Relaxed point defects in SrAl2O4 (Pnma)

Each is one defect in a periodic cell, named by the atoms that it adds and removes. Nearby atoms may have rearranged, and its site needn't be the most stable one. Unless it was free, the lattice is the bulk crystal's, which may come from another functional.

One Sr vacancy (Al64O128Sr31, charge -2), relaxed in r2SCAN:
223
Lattice="-9.2311 0 10.5991 -9.2311 0 -10.5991 -9.2311 -11.6237 0" pbc="T T T"
O -14.485 -6.585 -9.827
Al -13.272 -5.103 -9.466
Al -9.897 -0.696 -9.538
O -12.003 -3.632 -9.084
Sr -16.218 -8.356 -8.899
O -18.69 -10.897 -8.329
O -9.461 -2.161 -8.338
O -14.081 -8.007 -7.55
O -14.082 -5.101 -7.566
Sr -20.809 -10.897 -6.982
Sr -11.603 -5.084 -6.976
Sr -11.594 -2.177 -6.988
O -16.599 -6.551 -6.794
O -16.587 -9.427 -6.701
O -7.356 -0.743 -6.701
Al -17.802 -10.897 -6.528
Al -14.591 -9.467 -6.38
Al -17.86 -7.996 -6.41
Al -14.581 -6.559 -6.375
Al -14.574 -3.642 -6.38
Al -8.629 -2.174 -6.41
O -19.093 -9.434 -6.079
O -9.866 -3.632 -6.068
O -9.862 -0.737 -6.079
O -12.834 -6.535 -5.451
O -12.835 -3.634 -5.468
O -12.835 -0.729 -5.477
O -12.83 -9.444 -5.44
O -14.857 -2.184 -5.157
O -14.842 -10.897 -5.127
O -14.849 -7.987 -5.126
O -14.859 -5.088 -5.149
O -17.837 -10.897 -4.538
O -17.836 -7.982 -4.512
O -17.827 -5.085 -4.528
O -8.596 -5.085 -4.528
O -8.605 -2.189 -4.512
Al -22.349 -10.897 -4.244
Al -13.119 -10.897 -4.226
Al -19.048 -9.456 -4.198
Al -13.129 -7.994 -4.228
Al -19.051 -6.541 -4.172
Al -9.819 -6.539 -4.17
Al -13.126 -5.085 -4.235
Al -9.82 -3.63 -4.172
Al -13.117 -2.179 -4.24
Al -9.817 -0.715 -4.197
O -20.329 -10.897 -3.802
O -20.327 -7.99 -3.794
O -11.093 -7.984 -3.781
O -11.09 -5.084 -3.787
O -11.096 -2.181 -3.794
Sr -16.102 -9.446 -3.647
Sr -16.09 -6.537 -3.626
Sr -16.087 -3.63 -3.632
Sr -6.859 -3.634 -3.627
Sr -6.871 -0.725 -3.647
O -22.831 -9.442 -3.063
O -13.606 -3.636 -3.05
O -13.6 -0.728 -3.063
O -13.617 -9.442 -3.02
O -13.613 -6.531 -3.029
O -4.385 -0.729 -3.02
O -18.229 -9.443 -2.26
O -18.227 -6.529 -2.259
O -8.999 -6.54 -2.27
O -18.229 -3.631 -2.27
O -8.996 -3.642 -2.259
O -8.997 -0.728 -2.26
Sr -20.707 -9.444 -1.671
Sr -11.473 -9.447 -1.653
Sr -20.705 -6.531 -1.671
Sr -11.481 -6.544 -1.662
Sr -11.474 -3.639 -1.671
Sr -11.476 -0.727 -1.671
Sr -2.242 -0.724 -1.653
O -24.927 -10.897 -1.575
O -15.719 -10.897 -1.514
O -15.717 -7.981 -1.512
O -15.71 -5.071 -1.512
O -6.479 -5.1 -1.512
O -15.691 -2.171 -1.542
O -6.486 -2.19 -1.512
Al -17.744 -10.897 -1.067
Al -23.66 -9.462 -1.134
Al -14.443 -9.441 -1.129
Al -17.741 -7.983 -1.067
Al -8.512 -8.008 -1.075
Al -14.442 -6.524 -1.118
Al -17.733 -5.063 -1.062
Al -8.502 -5.107 -1.062
Al -14.438 -3.606 -1.119
Al -5.211 -3.647 -1.118
Al -17.742 -2.163 -1.075
Al -8.51 -2.187 -1.066
Al -14.429 -0.708 -1.134
Al -5.212 -0.73 -1.129
O -22.439 -10.897 -0.801
O -13.227 -10.897 -0.764
O -22.423 -7.982 -0.8
O -13.226 -7.982 -0.764
O -13.22 -5.074 -0.765
O -13.192 -2.189 -0.8
O -3.995 -2.189 -0.764
O -19.47 -10.897 -0.153
O -19.469 -7.977 -0.155
O -10.262 -7.995 -0.152
O -19.467 -5.067 -0.152
O -10.235 -5.103 -0.152
O -19.493 -2.175 -0.152
O -10.237 -2.194 -0.155
O -10.264 -10.897 -0.145
O -8.246 -9.451 0.087
O -17.476 -0.719 0.087
O -17.458 -9.434 0.162
O -8.213 -6.586 0.155
O -17.449 -6.51 0.162
O -8.218 -3.66 0.162
O -17.444 -3.584 0.155
O -8.227 -0.736 0.162
O -23.661 -9.439 0.728
O -14.43 -0.731 0.728
O -14.505 -9.436 0.766
O -14.497 -6.512 0.775
O -5.267 -3.659 0.774
O -14.485 -3.585 0.772
O -5.274 -0.735 0.766
Al -13.272 -10.897 1.136
Al -9.898 -9.475 1.062
Al -19.208 -9.439 1.077
Al -22.487 -8.008 1.11
Al -13.271 -7.988 1.133
Al -9.932 -6.569 1.068
Al -19.182 -6.521 1.072
Al -13.271 -5.068 1.133
Al -19.163 -3.601 1.068
Al -9.95 -3.649 1.072
Al -13.256 -2.163 1.11
Al -4.04 -2.182 1.133
Al -9.977 -0.732 1.077
Al -22.643 -10.897 1.176
O -21.197 -9.424 1.524
O -12.022 -9.445 1.521
O -21.213 -6.529 1.51
O -12.002 -6.538 1.516
O -11.982 -3.641 1.51
O -11.966 -0.747 1.524
O -2.792 -0.726 1.521
Sr -16.231 -10.897 1.666
Sr -16.227 -7.951 1.669
Sr -6.989 -5.21 1.672
Sr -16.22 -4.96 1.673
Sr -6.996 -2.219 1.669
Sr -16.218 -1.816 1.701
O -18.7 -10.897 2.272
O -18.699 -7.978 2.27
O -9.462 -8.009 2.261
O -18.697 -5.067 2.267
O -9.465 -5.103 2.267
O -9.468 -2.193 2.27
O -23.295 -10.897 3.044
O -14.094 -10.897 3.025
O -14.09 -7.982 3.027
O -14.082 -5.069 3.033
O -14.081 -2.164 3.049
O -4.859 -2.189 3.027
Sr -20.849 -10.897 3.614
Sr -20.846 -7.994 3.63
Sr -11.593 -7.994 3.612
Sr -11.603 -5.087 3.623
Sr -11.614 -2.177 3.63
O -16.608 -9.438 3.781
O -16.604 -6.524 3.785
O -16.599 -3.619 3.805
O -7.373 -3.646 3.785
O -7.377 -0.732 3.781
Al -17.888 -10.897 4.165
Al -14.569 -9.442 4.216
Al -17.884 -7.987 4.165
Al -14.574 -6.529 4.22
Al -17.874 -5.077 4.17
Al -8.642 -5.093 4.17
Al -14.58 -3.611 4.224
Al -8.652 -2.184 4.166
Al -14.592 -0.703 4.219
Al -5.338 -0.729 4.216
O -19.104 -9.441 4.534
O -19.101 -6.531 4.529
O -9.866 -6.539 4.531
O -9.87 -3.639 4.529
O -9.872 -0.73 4.534
O -12.836 -9.442 5.122
O -12.835 -6.537 5.131
O -12.833 -3.635 5.148
O -12.83 -0.727 5.159
O -14.856 -10.897 5.44
O -14.857 -7.987 5.443
O -14.859 -5.083 5.451
O -14.848 -2.184 5.473
O -17.825 -10.897 6.055
O -17.827 -7.983 6.059
O -8.595 -2.188 6.059
Al -19.045 -9.445 6.443
Al -13.118 -7.992 6.359
Al -13.126 -5.086 6.364
Al -9.819 -3.632 6.429
Al -13.129 -2.177 6.371
Al -9.813 -0.726 6.443
O -20.325 -10.897 6.822
O -11.09 -5.087 6.812
O -11.093 -2.187 6.818
Sr -16.088 -9.444 6.957
Sr -16.087 -6.541 6.967
Sr -6.857 -0.727 6.957
O -13.606 -6.534 7.549
O -13.613 -3.64 7.57
O -18.24 -9.439 8.296
O -9.008 -0.732 8.296
Sr -11.481 -3.627 8.938
O -15.691 -8 9.057
Al -14.438 -6.565 9.48
Al -17.673 -10.897 9.564
O -13.22 -5.097 9.834
